Relaxed structures: P42/mnm TiO2(110) on P63/mmc GaS(0001)

4 cells of TiO2(110) on 7 of GaS(0001), with [001] along [1-100]; the film is strained by +4.8% and −3.5% in the plane and −1.4% along its normal. The learned potential PET-MAD placed the film on the substrate, for up to three pairs of terminations. DFT then relaxed up to 6 Å on each side of the interface, with the rest of the substrate held and the rest of the film rigid, and the same atoms of each slab alone.

The interface (42 Ga, 96 O, 42 S and 48 Ti atoms), relaxed in r2SCAN+rVV10:
228
Lattice="0 6.198 0 -12.5244 -3.099 0 0 0 56" pbc="T T F"
S -8.946 -1.03 7.44
S -5.367 -1.03 7.44
S -10.735 2.069 7.44
S -7.157 2.069 7.44
S -3.578 2.069 7.44
S 0 2.069 7.44
S -1.789 5.168 7.44
Ga -10.735 -2.063 8.52
Ga -8.946 1.036 8.52
Ga -5.368 1.036 8.52
Ga -1.789 1.036 8.52
Ga -7.157 4.135 8.52
Ga -3.579 4.135 8.52
Ga 0 4.135 8.52
Ga -10.733 -2.067 10.966
Ga -12.522 1.032 10.966
Ga -8.944 1.032 10.966
Ga -5.366 1.032 10.966
Ga -1.787 1.032 10.966
Ga -7.155 4.131 10.966
Ga -3.576 4.131 10.966
S -8.946 -1.033 12.042
S -5.368 -1.033 12.042
S -10.735 2.066 12.042
S -7.157 2.066 12.042
S -3.578 2.066 12.042
S 0 2.066 12.042
S -1.789 5.165 12.042
S -10.735 -2.066 15.194
S -8.946 1.033 15.194
S -5.368 1.033 15.194
S -1.789 1.033 15.194
S -7.157 4.132 15.194
S -3.578 4.132 15.194
S 0 4.132 15.194
Ga -8.946 -1.033 16.267
Ga -5.368 -1.033 16.267
Ga -10.735 2.066 16.267
Ga -7.157 2.066 16.267
Ga -3.578 2.066 16.267
Ga 0 2.066 16.267
Ga -1.789 5.165 16.267
Ga -8.946 -1.033 18.704
Ga -5.368 -1.033 18.704
Ga -10.735 2.066 18.704
Ga -7.157 2.066 18.704
Ga -3.578 2.066 18.704
Ga 0 2.066 18.704
Ga -1.789 5.165 18.704
S -10.735 -2.066 19.778
S -8.946 1.033 19.778
S -5.368 1.033 19.778
S -1.789 1.033 19.778
S -7.157 4.132 19.778
S -3.578 4.132 19.778
S 0 4.132 19.778
S -8.946 -1.033 22.929
S -5.368 -1.033 22.929
S -10.735 2.066 22.929
S -7.157 2.066 22.929
S -3.578 2.066 22.929
S 0 2.066 22.929
S -1.789 5.165 22.929
Ga -10.738 -2.062 24.004
Ga -8.943 1.036 24.003
Ga -5.374 1.03 23.996
Ga -1.783 1.03 23.996
Ga -7.153 4.127 23.993
Ga -3.578 4.14 24.004
Ga -0.004 4.127 23.993
Ga -10.735 -2.065 26.441
Ga -8.945 1.034 26.44
Ga -5.379 1.022 26.428
Ga -1.775 1.022 26.428
Ga -7.147 4.124 26.422
Ga -3.577 4.142 26.441
Ga -0.01 4.123 26.422
S -3.577 2.061 27.438
S -8.927 -1.037 27.476
S -5.376 -1.035 27.516
S -10.754 2.062 27.475
S -7.154 2.067 27.531
S -0.001 2.066 27.532
S -1.779 5.163 27.518
O -9.855 0.51 30.053
O -3.591 0.502 30.052
O -9.853 3.61 30.052
O -3.592 3.618 30.055
Ti -9.855 -0.955 31.06
Ti -9.853 2.145 31.061
Ti -3.592 2.144 31.058
Ti -3.592 5.242 31.064
O -11.804 -1.091 31.192
O -7.897 -1.089 31.169
O -5.543 -1.091 31.198
O -11.812 2.01 31.167
O -7.904 2.008 31.192
O -5.548 2.01 31.164
O -1.636 2.01 31.164
O -1.641 5.107 31.199
Ti -0.468 0.45 31.483
Ti -6.721 0.45 31.483
Ti -6.725 3.549 31.484
Ti -0.453 3.549 31.483
O -9.854 0.386 32.576
O -3.592 0.398 32.576
O -9.855 3.484 32.576
O -3.593 3.473 32.577
O -6.723 0.433 33.257
O -0.462 0.433 33.257
O -6.723 3.529 33.257
O -0.459 3.529 33.257
Ti -9.854 0.436 34.398
Ti -3.592 0.437 34.397
Ti -9.854 3.535 34.398
Ti -3.592 3.535 34.399
O -11.102 -1.132 34.501
O -8.605 -1.132 34.497
O -4.84 -1.132 34.496
O -11.103 1.967 34.498
O -8.606 1.967 34.499
O -4.841 1.967 34.503
O -2.343 1.968 34.501
O -2.344 5.066 34.495
Ti -6.723 -1.128 34.627
Ti -6.723 1.971 34.626
Ti -0.461 1.971 34.626
Ti -0.461 5.07 34.627
O -6.724 0.419 35.763
O -0.462 0.419 35.763
O -6.724 3.518 35.763
O -0.462 3.518 35.763
O -9.852 0.419 36.456
O -3.59 0.419 36.456
O -9.852 3.518 36.456
O -3.59 3.518 36.456
O -11.766 -1.126 37.708
Ti -9.853 -1.13 37.71
O -7.941 -1.135 37.71
O -5.503 -1.126 37.708
Ti -6.722 0.419 37.709
Ti -0.46 0.419 37.709
O -11.766 1.973 37.708
Ti -9.853 1.969 37.71
O -7.941 1.964 37.71
O -5.503 1.973 37.708
Ti -3.59 1.969 37.71
O -1.679 1.964 37.71
Ti -6.722 3.518 37.709
Ti -0.46 3.518 37.709
Ti -3.59 5.068 37.71
O -1.679 5.063 37.71
O -9.855 0.419 38.963
O -3.593 0.419 38.963
O -9.855 3.518 38.963
O -3.593 3.518 38.963
O -6.721 0.419 39.656
O -0.459 0.419 39.656
O -6.721 3.518 39.656
O -0.459 3.518 39.656
O -11.072 -1.135 40.91
O -8.635 -1.126 40.907
Ti -6.721 -1.13 40.91
O -4.81 -1.135 40.91
Ti -9.853 0.419 40.909
Ti -3.591 0.419 40.909
O -11.072 1.964 40.91
O -8.635 1.973 40.907
Ti -6.721 1.969 40.91
O -4.81 1.964 40.91
O -2.372 1.973 40.907
Ti -0.459 1.969 40.91
Ti -9.853 3.518 40.909
Ti -3.591 3.518 40.909
O -2.372 5.072 40.907
Ti -0.459 5.068 40.91
O -6.724 0.419 42.162
O -0.462 0.419 42.162
O -6.724 3.518 42.162
O -0.462 3.518 42.162
O -9.852 0.419 42.855
O -3.59 0.419 42.855
O -9.852 3.518 42.855
O -3.59 3.518 42.855
Ti -9.852 -1.112 43.983
Ti -9.852 1.987 43.983
Ti -3.589 1.987 43.983
Ti -3.589 5.086 43.983
O -11.735 -1.142 44.136
O -7.973 -1.143 44.138
O -5.472 -1.142 44.136
O -11.735 1.957 44.136
O -7.973 1.956 44.138
O -5.472 1.957 44.136
O -1.711 1.956 44.138
O -1.711 5.055 44.138
Ti -6.721 0.438 44.239
Ti -0.459 0.438 44.239
Ti -6.721 3.537 44.239
Ti -0.459 3.537 44.239
O -9.856 0.428 45.354
O -3.594 0.428 45.354
O -9.856 3.527 45.354
O -3.594 3.527 45.354
O -6.722 0.371 46.056
O -0.46 0.371 46.056
O -6.722 3.469 46.056
O -0.46 3.469 46.056
Ti -9.855 0.457 47.12
Ti -3.593 0.457 47.12
Ti -9.855 3.556 47.12
Ti -3.593 3.556 47.12
O -11.032 -1.087 47.437
O -8.674 -1.085 47.442
O -4.77 -1.087 47.437
O -11.032 2.012 47.437
O -8.674 2.014 47.442
O -4.77 2.012 47.437
O -2.412 2.014 47.442
O -2.412 5.113 47.442
Ti -6.723 -0.915 47.59
Ti -6.723 2.184 47.59
Ti -0.461 2.184 47.59
Ti -0.461 5.283 47.59
O -6.718 0.527 48.603
O -0.456 0.527 48.603
O -6.718 3.626 48.603
O -0.456 3.626 48.603

The strained slab of P42/mnm TiO2(110) alone (96 O and 48 Ti atoms), relaxed in r2SCAN+rVV10:
144
Lattice="0 6.198 0 -12.5244 -3.099 0 0 0 32" pbc="T T F"
O -9.854 0.519 6.715
O -3.593 0.518 6.715
O -9.854 3.618 6.715
O -3.592 3.617 6.715
Ti -9.855 -0.941 7.721
Ti -9.854 2.158 7.721
Ti -3.593 2.157 7.721
Ti -3.592 5.257 7.721
O -11.808 -1.083 7.867
O -7.901 -1.084 7.867
O -5.546 -1.083 7.867
O -11.808 2.015 7.867
O -7.901 2.016 7.867
O -5.546 2.015 7.867
O -1.639 2.015 7.868
O -1.639 5.115 7.869
Ti -6.726 0.451 8.181
Ti -0.458 0.451 8.181
Ti -6.721 3.55 8.181
Ti -0.465 3.55 8.181
O -9.855 0.379 9.257
O -3.593 0.379 9.257
O -9.856 3.478 9.257
O -3.592 3.477 9.257
O -6.723 0.429 9.951
O -0.462 0.429 9.952
O -6.722 3.528 9.951
O -0.463 3.528 9.952
Ti -9.855 0.432 11.075
Ti -3.592 0.432 11.075
Ti -9.854 3.531 11.075
Ti -3.592 3.531 11.075
O -11.104 -1.136 11.187
O -8.606 -1.137 11.186
O -4.842 -1.136 11.186
O -11.104 1.962 11.187
O -8.606 1.963 11.186
O -4.841 1.963 11.187
O -2.344 1.963 11.185
O -2.344 5.062 11.185
Ti -6.724 -1.131 11.322
Ti -6.724 1.968 11.321
Ti -0.462 1.968 11.322
Ti -0.461 5.067 11.32
O -6.725 0.415 12.456
O -0.462 0.415 12.456
O -6.725 3.514 12.456
O -0.462 3.514 12.456
O -9.853 0.415 13.148
O -3.591 0.415 13.148
O -9.853 3.514 13.148
O -3.591 3.514 13.148
O -11.766 -1.13 14.4
Ti -9.853 -1.134 14.402
O -7.942 -1.138 14.402
O -5.504 -1.13 14.4
Ti -6.722 0.415 14.402
Ti -0.46 0.416 14.402
O -11.766 1.969 14.4
Ti -9.853 1.965 14.402
O -7.942 1.96 14.402
O -5.504 1.969 14.4
Ti -3.591 1.965 14.402
O -1.68 1.96 14.402
Ti -6.722 3.514 14.402
Ti -0.46 3.514 14.402
Ti -3.591 5.064 14.402
O -1.68 5.059 14.402
O -9.856 0.415 15.655
O -3.594 0.415 15.655
O -9.856 3.514 15.655
O -3.594 3.514 15.655
O -6.722 0.415 16.348
O -0.459 0.415 16.348
O -6.722 3.514 16.348
O -0.459 3.514 16.348
O -11.073 -1.138 17.602
O -8.635 -1.13 17.6
Ti -6.722 -1.134 17.602
O -4.811 -1.138 17.602
Ti -9.853 0.415 17.601
Ti -3.591 0.416 17.601
O -11.073 1.96 17.602
O -8.635 1.969 17.6
Ti -6.722 1.965 17.602
O -4.811 1.96 17.602
O -2.373 1.969 17.6
Ti -0.46 1.965 17.602
Ti -9.853 3.514 17.601
Ti -3.591 3.514 17.601
O -2.373 5.068 17.6
Ti -0.46 5.064 17.602
O -6.725 0.415 18.855
O -0.462 0.415 18.855
O -6.725 3.514 18.855
O -0.462 3.514 18.855
O -9.853 0.415 19.548
O -3.591 0.415 19.548
O -9.853 3.514 19.548
O -3.591 3.514 19.548
Ti -9.852 -1.116 20.675
Ti -9.852 1.983 20.675
Ti -3.59 1.983 20.675
Ti -3.59 5.082 20.675
O -11.735 -1.146 20.828
O -7.974 -1.146 20.831
O -5.473 -1.146 20.828
O -11.735 1.953 20.828
O -7.974 1.953 20.831
O -5.473 1.953 20.828
O -1.711 1.953 20.831
O -1.711 5.052 20.831
Ti -6.721 0.434 20.931
Ti -0.459 0.434 20.931
Ti -6.721 3.533 20.931
Ti -0.459 3.533 20.931
O -9.856 0.424 22.046
O -3.594 0.424 22.046
O -9.856 3.523 22.046
O -3.594 3.523 22.046
O -6.722 0.367 22.748
O -0.46 0.367 22.748
O -6.722 3.466 22.748
O -0.46 3.466 22.748
Ti -9.855 0.454 23.812
Ti -3.593 0.454 23.812
Ti -9.855 3.553 23.812
Ti -3.593 3.553 23.812
O -11.033 -1.091 24.129
O -8.674 -1.089 24.134
O -4.77 -1.091 24.129
O -11.033 2.008 24.129
O -8.674 2.01 24.134
O -4.77 2.008 24.129
O -2.412 2.01 24.134
O -2.412 5.109 24.134
Ti -6.724 -0.918 24.282
Ti -6.724 2.18 24.282
Ti -0.462 2.18 24.282
Ti -0.462 5.279 24.282
O -6.718 0.523 25.295
O -0.456 0.523 25.295
O -6.718 3.622 25.295
O -0.456 3.622 25.295
